Relaxed structures: In0.25Al0.4375Ga0.3125N/GaN on ZnO(0001)

Each layer is strained to the substrate's lattice, and an alloy is one quasirandom cell.

A superlattice of the two layers (Al12Ga31In5N48), relaxed in r2SCAN:
96
Lattice="6.456 0 0 -3.228 5.5911 0 0 0 31.1951" pbc="T T T"
N 4.713 0.846 0.679
N 1.753 0.891 0.664
N 0.044 3.858 0.669
N 3.19 3.703 0.75
Al 3.238 1.842 1.316
In -0.001 1.853 1.309
Ga -1.599 4.661 1.33
Al 1.605 4.669 1.34
N 3.272 1.865 3.231
N -1.605 4.622 3.305
N 1.613 4.667 3.281
N -0.033 1.87 3.431
Al 3.231 3.704 3.83
Ga 1.633 0.938 3.915
Al 4.834 0.943 3.92
Al 0.005 3.719 3.892
N 3.24 3.613 5.7
N 4.841 1.039 5.842
N -0.004 3.633 5.753
N 1.622 1.022 5.868
Ga 0.017 1.889 6.518
Ga 3.219 1.888 6.509
In 1.632 4.639 6.541
In -1.624 4.638 6.593
N 3.105 1.92 8.491
N 0.132 1.951 8.557
N 1.596 4.533 8.666
N -1.582 4.676 8.754
Al 1.638 0.96 9.21
In 4.832 0.959 9.241
Al 0.02 3.733 9.261
Ga 3.218 3.707 9.304
N 1.765 0.92 11.122
N 0.052 3.851 11.152
N 3.195 3.7 11.294
N 4.721 0.862 11.377
Ga -1.587 4.674 11.826
In 0.038 1.874 11.893
Al 3.225 1.857 11.897
Al 1.602 4.653 11.891
N 3.245 1.884 13.808
N -1.611 4.623 13.82
N 1.603 4.646 13.82
N -0.036 1.887 14.012
Al 4.818 0.92 14.432
Al 3.22 3.727 14.402
Ga 1.626 0.923 14.471
Al -0.002 3.744 14.46
N 4.82 0.925 16.334
N 3.223 3.73 16.314
N 1.616 0.928 16.411
N -0.008 3.745 16.351
Ga -0.019 1.869 16.966
Ga 3.229 1.873 16.992
Ga -1.625 4.651 16.998
Ga 1.611 4.66 16.981
N -0.01 1.865 18.936
N 1.612 4.658 18.945
N 3.226 1.869 18.951
N -1.623 4.654 18.955
Ga 1.606 0.934 19.562
Ga 4.838 0.932 19.57
Ga -0.005 3.725 19.568
Ga 3.221 3.728 19.581
N 1.609 0.932 21.529
N 4.838 0.93 21.534
N -0.003 3.726 21.532
N 3.223 3.727 21.541
Ga -0.003 1.863 22.157
Ga 3.223 1.861 22.158
Ga -1.616 4.66 22.157
Ga 1.609 4.659 22.16
N -0.002 1.862 24.122
N 3.225 1.86 24.123
N -1.615 4.659 24.122
N 1.61 4.658 24.124
Ga 4.841 0.931 24.748
Ga -0.003 3.724 24.75
Ga 3.227 3.725 24.741
Ga 1.61 0.93 24.75
N 1.611 0.929 26.718
N 4.843 0.93 26.713
N -0.002 3.721 26.716
N 3.228 3.725 26.7
Ga 3.228 1.866 27.329
Ga -1.62 4.653 27.336
Ga 1.618 4.654 27.327
Ga -0.002 1.86 27.353
N -0.002 1.859 29.334
N 3.23 1.871 29.287
N -1.624 4.648 29.298
N 1.624 4.651 29.283
Ga 1.637 0.918 29.913
Ga 4.819 0.912 29.92
Ga 0.005 3.749 29.917
Ga 3.222 3.723 29.951

A superlattice of the two layers (Al10Ga32In6N48), relaxed in r2SCAN:
96
Lattice="6.456 0 0 -3.228 5.5911 0 0 0 31.1951" pbc="T T T"
N -0.035 1.871 0.667
N 3.269 1.869 0.67
N -1.61 4.623 0.688
N 1.617 4.667 0.722
Al -0.002 3.705 1.234
Al 3.236 3.708 1.227
Ga 1.614 0.943 1.262
Al 4.848 0.951 1.276
N -0.008 3.609 3.089
N 3.246 3.614 3.079
N 1.613 1.024 3.21
N 4.853 1.042 3.19
Ga 3.22 1.882 3.849
Ga 0.019 1.883 3.883
In -1.612 4.639 3.933
In 1.622 4.635 3.869
N 3.103 1.91 5.821
N 0.132 1.944 5.899
N 1.592 4.521 5.991
N -1.581 4.667 6.084
Al 1.639 0.949 6.536
In 4.828 0.946 6.559
Al 0.019 3.728 6.594
Ga 3.216 3.7 6.625
N 1.767 0.909 8.435
N 0.051 3.846 8.479
N 3.195 3.694 8.613
N 4.719 0.852 8.684
Ga -1.587 4.671 9.147
Al 3.224 1.845 9.2
In 0.037 1.859 9.186
Al 1.601 4.65 9.211
N 3.243 1.869 11.096
N -1.612 4.627 11.139
N 1.601 4.649 11.135
N -0.037 1.871 11.291
Al 4.816 0.935 11.737
Al -0.003 3.719 11.744
Al 3.218 3.704 11.683
Ga 1.623 0.94 11.779
N 4.82 1.033 13.641
N -0.008 3.633 13.599
N 3.219 3.612 13.552
N 1.612 1.036 13.723
Ga -0.022 1.878 14.333
Ga 3.229 1.879 14.353
In -1.634 4.644 14.402
In 1.616 4.657 14.39
N -0.012 1.874 16.345
N 3.225 1.879 16.354
N -1.624 4.661 16.533
N 1.608 4.663 16.524
Ga 1.606 0.961 17.026
Ga 4.836 0.959 17.036
Ga -0.008 3.713 17.077
Ga 3.219 3.715 17.087
N 4.836 0.949 18.999
N 1.608 0.95 18.994
N -0.006 3.722 19.026
N 3.221 3.723 19.032
Ga -0.005 1.866 19.639
Ga 3.221 1.865 19.64
Ga -1.62 4.67 19.618
Ga 1.607 4.669 19.621
N -0.003 1.864 21.591
N 3.224 1.864 21.592
N -1.617 4.666 21.579
N 1.61 4.666 21.581
Ga 1.611 0.933 22.209
Ga 4.839 0.933 22.208
Ga -0.004 3.732 22.2
Ga 3.225 3.733 22.199
N 1.612 0.932 24.163
N 4.84 0.933 24.162
N -0.002 3.729 24.157
N 3.227 3.729 24.156
Ga -0.002 1.866 24.777
Ga 3.226 1.866 24.777
Ga -1.616 4.659 24.778
Ga 1.613 4.658 24.775
N 0 1.864 26.733
N 3.228 1.864 26.733
N -1.614 4.657 26.734
N 1.614 4.656 26.729
Ga 1.614 0.93 27.349
Ga 4.842 0.927 27.344
Ga 0.002 3.728 27.352
Ga 3.226 3.727 27.354
N 1.615 0.928 29.304
N 4.844 0.924 29.294
N 0.005 3.726 29.309
N 3.226 3.726 29.311
Ga -0.002 1.856 29.914
Ga 3.234 1.854 29.916
Ga -1.611 4.658 29.926
Ga 1.615 4.663 29.942
